Relaxed structures: P6/mmm YSi2(10-11) on I4/mmm Ba2SnO4(001)

4 cells of YSi2(10-11) on 5 of Ba2SnO4(001), with [1-210] along [010]; the film is strained by +1.9% and −2.5% in the plane and +0.2% along its normal. The learned potential PET-MAD placed the film on the substrate, for up to three pairs of terminations. DFT then relaxed up to 6 Å on each side of the interface, with the rest of the substrate held and the rest of the film rigid, and the same atoms of each slab alone.

The interface (30 Ba, 60 O, 40 Si, 15 Sn and 20 Y atoms), relaxed in r2SCAN+rVV10:
165
Lattice="4.1438 0 0 0 20.719 0 0 0 44.8" pbc="T T F"
O 4.139 0.004 6.502
O 4.139 4.147 6.502
O 4.139 8.291 6.502
O 4.139 12.435 6.502
O 4.139 16.579 6.502
Ba 2.072 2.072 6.599
Ba 2.072 6.216 6.599
Ba 2.072 10.36 6.599
Ba 2.072 14.504 6.599
Ba 2.072 18.647 6.599
O 2.069 0.001 8.543
Sn 4.14 0.001 8.541
O 4.142 2.074 8.544
O 2.069 4.144 8.543
Sn 4.14 4.145 8.541
O 4.142 6.217 8.544
O 2.069 8.288 8.543
Sn 4.14 8.289 8.541
O 4.142 10.361 8.544
O 2.069 12.432 8.543
Sn 4.14 12.432 8.541
O 4.142 14.505 8.544
O 2.069 16.576 8.543
Sn 4.14 16.576 8.541
O 4.142 18.649 8.544
Ba 2.067 2.071 10.486
Ba 2.067 6.215 10.486
Ba 2.067 10.359 10.486
Ba 2.067 14.503 10.486
Ba 2.067 18.647 10.486
O 4.143 0.005 10.61
O 4.143 4.149 10.61
O 4.143 8.293 10.61
O 4.143 12.436 10.61
O 4.143 16.58 10.61
O 2.072 2.072 13.106
O 2.072 6.216 13.106
O 2.072 10.36 13.106
O 2.072 14.503 13.106
O 2.072 18.647 13.106
Ba 0 0 13.231
Ba 0 4.144 13.231
Ba 0 8.288 13.231
Ba 0 12.431 13.231
Ba 0 16.575 13.231
O 2.072 0 15.177
O 0 2.072 15.177
Sn 2.072 2.072 15.177
O 2.072 4.144 15.177
O 0 6.216 15.177
Sn 2.072 6.216 15.177
O 2.072 8.288 15.177
O 0 10.36 15.177
Sn 2.072 10.36 15.177
O 2.072 12.431 15.177
O 0 14.503 15.177
Sn 2.072 14.503 15.177
O 2.072 16.575 15.177
O 0 18.647 15.177
Sn 2.072 18.647 15.177
Ba 0 0 17.124
Ba 0 4.144 17.124
Ba 0 8.288 17.124
Ba 0 12.431 17.124
Ba 0 16.575 17.124
O 2.072 2.072 17.248
O 2.072 6.216 17.248
O 2.072 10.36 17.248
O 2.072 14.503 17.248
O 2.072 18.647 17.248
O 0.001 4.009 19.714
O 0.001 8.404 19.739
O 0.001 16.612 19.682
O 0.001 0.013 19.782
O 0.001 12.4 19.842
Ba 2.073 2.061 19.888
Ba 2.073 6.227 19.862
Ba 2.073 10.389 19.931
Ba 2.073 14.435 19.872
Ba 2.073 18.69 19.856
O 0.001 6.196 21.641
O 2.073 4.119 21.741
Sn 0.001 16.593 21.709
O 2.073 16.605 21.666
Sn 0.001 4.129 21.766
Sn 0.001 8.281 21.794
O 2.073 8.308 21.756
O 0.001 14.491 21.764
O 0.001 18.697 21.818
Sn 0.001 0.004 21.855
O 0.001 2.013 21.928
O 0.001 10.404 22.004
Sn 0.001 12.436 21.951
O 2.073 12.443 22.003
O 2.073 20.694 22
Ba 2.073 14.684 23.677
O 0.001 16.614 23.703
O 0.001 4.137 23.769
Ba 2.073 6.179 23.766
O 0.001 8.155 23.788
Ba 2.073 18.476 23.771
Ba 2.073 2.261 23.896
Ba 2.073 10.169 23.922
O 0.001 20.655 24.128
O 0.001 12.658 24.157
Si 0.001 20.449 25.841
Y 0.002 12.771 26.34
Si 2.073 4.677 26.804
Si 0.001 9.834 26.808
Si 2.074 15.037 26.856
Si 2.073 0.406 27.225
Si 2.073 10.895 27.382
Si 0.002 16.059 27.441
Y 2.073 18.216 27.424
Y 0.001 2.597 27.456
Si 0.001 5.68 27.504
Y 2.073 7.797 27.502
Si 2.073 1.709 29.338
Si 2.073 12.24 29.326
Si 0.001 17.392 29.404
Si 0.001 6.957 29.495
Y 2.073 4.792 29.897
Y 0 10.012 29.878
Y 2.073 15.216 29.862
Y 0.001 20.354 29.888
Si 0.001 13.04 30.156
Si 0.001 2.578 30.268
Si 2.073 7.771 30.278
Si 2.073 18.13 30.25
Si 0.001 4.093 32.012
Si 2.073 9.273 32.012
Si 0.001 14.453 32.012
Si 2.073 19.633 32.012
Y 2.073 1.877 32.443
Y 0.001 7.056 32.443
Y 2.073 12.236 32.443
Y 0.001 17.416 32.443
Si 2.075 4.844 32.871
Si 0.003 10.024 32.871
Si 2.075 15.203 32.871
Si 0.003 20.383 32.871
Si 0.002 1.208 34.631
Si 2.074 6.388 34.631
Si 0.002 11.568 34.631
Si 2.074 16.748 34.631
Y 0 4.156 35.05
Y 2.072 9.336 35.05
Y 0 14.515 35.05
Y 2.072 19.695 35.05
Si 2.075 1.979 35.459
Si 0.003 7.159 35.459
Si 2.075 12.338 35.459
Si 0.003 17.518 35.459
Si 2.075 3.353 37.4
Si 0.003 8.533 37.4
Si 2.075 13.713 37.4
Si 0.003 18.893 37.4
Y 4.143 1.154 37.543
Y 2.071 6.334 37.543
Y 4.143 11.514 37.543
Y 2.071 16.693 37.543
Si 0.004 4.178 38.25
Si 2.076 9.358 38.25
Si 0.004 14.537 38.25
Si 2.076 19.717 38.25

The strained slab of P6/mmm YSi2(10-11) alone (40 Si and 20 Y atoms), relaxed in r2SCAN+rVV10:
60
Lattice="4.1438 0 0 0 20.719 0 0 0 25.6" pbc="T T F"
Si 2.069 4.778 7.017
Si 4.141 9.957 7.017
Si 2.07 15.137 7.017
Si 4.141 20.316 7.018
Y 4.141 2.645 7.752
Y 2.069 7.825 7.752
Y 4.141 13.005 7.752
Y 2.069 18.184 7.752
Si 2.07 0.512 7.857
Si 4.141 5.691 7.858
Si 2.07 10.871 7.857
Si 4.142 16.051 7.857
Si 2.07 1.857 9.794
Si 4.142 7.037 9.794
Si 2.07 12.217 9.794
Si 4.142 17.396 9.794
Y 2.07 4.855 10.229
Y 4.142 10.035 10.229
Y 2.071 15.214 10.229
Y 4.142 20.394 10.229
Si 4.142 2.629 10.598
Si 2.07 7.809 10.599
Si 4.142 12.989 10.598
Si 2.07 18.169 10.598
Si 4.143 4.129 12.364
Si 2.071 9.308 12.364
Si 4.143 14.488 12.364
Si 2.071 19.668 12.364
Y 2.072 1.912 12.796
Y 0 7.092 12.796
Y 2.072 12.272 12.796
Y 0 17.451 12.796
Si 2.073 4.879 13.224
Si 0.001 10.059 13.224
Si 2.073 15.239 13.224
Si 0.001 20.419 13.224
Si 0.001 1.244 14.984
Si 2.072 6.424 14.984
Si 0.001 11.604 14.984
Si 2.072 16.783 14.984
Y 4.142 4.191 15.402
Y 2.07 9.371 15.402
Y 4.142 14.551 15.402
Y 2.07 19.731 15.402
Si 2.073 2.014 15.812
Si 0.001 7.194 15.812
Si 2.073 12.374 15.812
Si 0.001 17.554 15.812
Si 2.074 3.389 17.752
Si 0.002 8.569 17.752
Si 2.074 13.748 17.752
Si 0.002 18.928 17.752
Y 4.142 1.19 17.896
Y 2.07 6.369 17.896
Y 4.142 11.549 17.896
Y 2.07 16.729 17.896
Si 0.003 4.213 18.603
Si 2.074 9.393 18.603
Si 0.003 14.573 18.603
Si 2.074 19.753 18.603
